Relaxed surfaces of SrTeBr3K3 (P4/mmm)

Miller indices refer to the conventional cell with roughly a = 4.6 Å, c = 13.2 Å. A slab's termination, or an adsorbate's site, needn't be the most stable one. Unless it was free, the lattice is the bulk crystal's, which may come from another functional.

A (001) slab (3 Br, 3 K, 1 Sr and 1 Te atoms), relaxed in r2SCAN+rVV10 with the first 4 atoms held:
8
Lattice="4.6504 0 0 0 4.6504 0 0 0 25.5179" pbc="T T F"
K 2.325 2.325 11.008
Br 0 0 11.108
Sr 0 0 14.373
Te 2.325 2.325 14.373
Br 2.325 2.325 7.748
K 0 0 7.83
Br 0 0 17.614
K 2.325 2.325 17.726

A (110) slab (12 Br, 12 K, 4 Sr and 4 Te atoms), relaxed in r2SCAN+rVV10:
32
Lattice="6.5766 0 0 0 13.1861 0 0 0 25.4249" pbc="T T F"
Te 3.288 0 7.68
Br 0 3.208 7.765
K 3.288 3.354 7.767
K 0 6.593 7.808
Br 3.288 6.593 7.821
K 3.288 9.832 7.767
Br 0 9.978 7.765
Sr 0 0 7.933
Sr 3.288 0 10.997
Te 0 0 11.127
Br 3.288 3.259 11.056
K 0 3.366 11.068
Br 0 6.593 11.067
K 3.288 6.593 11.072
K 0 9.821 11.068
Br 3.288 9.927 11.056
Te 3.288 0 14.298
Sr 0 0 14.428
Br 0 3.259 14.369
K 3.288 3.366 14.357
K 0 6.593 14.353
Br 3.288 6.593 14.358
K 3.288 9.821 14.357
Br 0 9.927 14.369
Sr 3.288 0 17.492
Br 0 6.593 17.604
K 3.288 6.593 17.617
Te 0 0 17.745
Br 3.288 3.208 17.659
K 0 3.354 17.658
K 0 9.832 17.658
Br 3.288 9.978 17.659

A (001) slab (3 Br, 3 K, 1 Sr and 1 Te atoms), relaxed in r2SCAN+rVV10 with the first 4 atoms held:
8
Lattice="4.6504 0 0 0 4.6504 0 0 0 25.4815" pbc="T T F"
Br 0 0 11.045
K 2.325 2.325 11.145
K 0 0 14.373
Br 2.325 2.325 14.373
Te 2.325 2.325 7.712
Sr 0 0 7.882
Br 0 0 17.649
K 2.325 2.325 17.613

A (111) slab (24 Br, 24 K, 8 Sr and 8 Te atoms), relaxed in r2SCAN+rVV10:
64
Lattice="6.5766 0 0 0 27.1799 0 0 0 28.3224" pbc="T T F"
Br 3.288 6.565 7.708
K 0 6.721 7.747
K 3.288 9.654 8.509
K 0 23.262 8.503
Br 0 9.841 8.566
Br 3.288 23.455 8.554
Te 3.288 12.897 9.305
Te 0 26.461 9.308
Sr 3.288 26.398 9.539
Sr 0 12.848 9.554
Br 3.288 2.321 10.189
K 0 2.455 10.242
Br 0 15.953 10.214
K 3.288 16.088 10.243
Br 0 5.636 10.817
K 3.288 5.595 10.776
Br 3.288 19.147 11.136
K 0 19.099 11.168
K 3.288 22.318 11.647
K 0 8.762 11.707
Br 3.288 8.865 11.708
Br 0 22.386 11.672
Sr 3.288 12.027 12.5
Sr 0 25.616 12.502
Te 0 12 12.632
Te 3.288 25.561 12.633
Br 0 1.567 13.392
K 3.288 1.659 13.421
Br 3.288 15.163 13.404
K 0 15.259 13.463
K 0 4.829 14.035
Br 3.288 4.836 13.999
Br 0 18.365 14.323
K 3.288 18.372 14.288
K 3.288 7.942 14.859
Br 0 8.038 14.918
K 0 21.543 14.902
Br 3.288 21.635 14.93
Te 3.288 11.202 15.69
Te 0 24.82 15.689
Sr 0 11.175 15.823
Sr 3.288 24.766 15.82
Br 0 14.337 16.614
K 3.288 14.44 16.616
Br 3.288 0.815 16.65
K 0 0.884 16.675
Br 0 4.054 17.186
K 3.288 4.102 17.154
K 0 17.607 17.546
Br 3.288 17.565 17.505
K 0 7.114 18.08
Br 3.288 7.249 18.108
K 3.288 20.746 18.08
Br 0 20.881 18.133
Sr 3.288 10.354 18.769
Sr 0 23.983 18.784
Te 0 10.305 19.017
Te 3.288 23.92 19.014
Br 3.288 13.36 19.756
K 0 13.548 19.813
Br 0 26.926 19.769
K 3.288 27.12 19.82
K 3.288 16.481 20.576
Br 0 16.637 20.614

A (114) slab (15 Br, 15 K, 5 Sr and 5 Te atoms), relaxed in r2SCAN+rVV10 with the first 28 atoms held:
40
Lattice="6.5766 0 0 0 18.6247 0 0 0 31.9048" pbc="T T F"
K 0 18.611 12.436
Br 3.288 0.057 12.507
Sr 0 4.691 12.484
Te 3.288 4.691 12.484
Br 3.288 9.325 12.462
K 0 9.396 12.533
Te 0 2.369 14.812
Sr 3.288 2.369 14.812
Br 0 7.002 14.79
Br 0 11.681 14.812
K 3.288 11.681 14.812
K 3.288 16.289 14.764
Br 0 16.36 14.835
K 3.288 7.073 14.861
Sr 0 0.047 17.141
Te 3.288 0.047 17.141
Br 3.288 4.68 17.118
K 0 9.359 17.141
Br 3.288 9.359 17.141
K 0 13.967 17.092
K 0 4.751 17.189
Br 3.288 14.038 17.163
Br 0 2.358 19.446
K 3.288 2.429 19.517
Br 0 7.037 19.469
K 3.288 7.037 19.469
Te 0 16.349 19.469
Sr 3.288 16.349 19.469
K 0 4.667 7.891
Br 3.288 4.827 7.976
K 3.288 2.317 10.104
Te 0 7.096 10.138
Br 0 2.396 10.21
Sr 3.288 6.961 10.27
K 0 4.702 21.728
K 0 0.1 21.827
Br 3.288 4.766 21.789
Br 3.288 18.529 21.758
K 3.288 2.359 23.901
Br 0 2.443 24.023

A (001) slab (6 Br, 6 K, 2 Sr and 2 Te atoms), relaxed in r2SCAN+rVV10:
16
Lattice="6.5766 0 0 0 6.5766 0 0 0 28.7461" pbc="T T F"
Br 3.288 0 7.643
K 0 0 7.761
K 3.288 0 10.856
Br 0 0 10.997
K 0 3.288 11.135
Br 3.288 3.288 11.202
Te 3.288 0 14.279
Sr 3.288 3.288 14.341
Sr 0 0 14.406
Te 0 3.288 14.467
Br 0 0 17.544
K 3.288 0 17.611
Br 3.288 3.288 17.749
K 0 3.288 17.89
K 3.288 3.288 20.986
Br 0 3.288 21.103

A (001) slab (6 Br, 6 K, 2 Sr and 2 Te atoms), relaxed in r2SCAN+rVV10 with the first 8 atoms held:
16
Lattice="4.6504 0 0 0 4.6504 0 0 0 38.704" pbc="T T F"
Sr 0 0 14.373
Te 2.325 2.325 14.373
Br 0 0 17.638
K 2.325 2.325 17.738
K 0 0 20.966
Br 2.325 2.325 20.966
K 2.325 2.325 24.194
Br 0 0 24.295
Br 2.325 2.325 7.749
K 0 0 7.835
K 2.325 2.325 10.995
Br 0 0 11.123
Sr 0 0 27.563
Te 2.325 2.325 27.556
Br 0 0 30.797
K 2.325 2.325 30.908
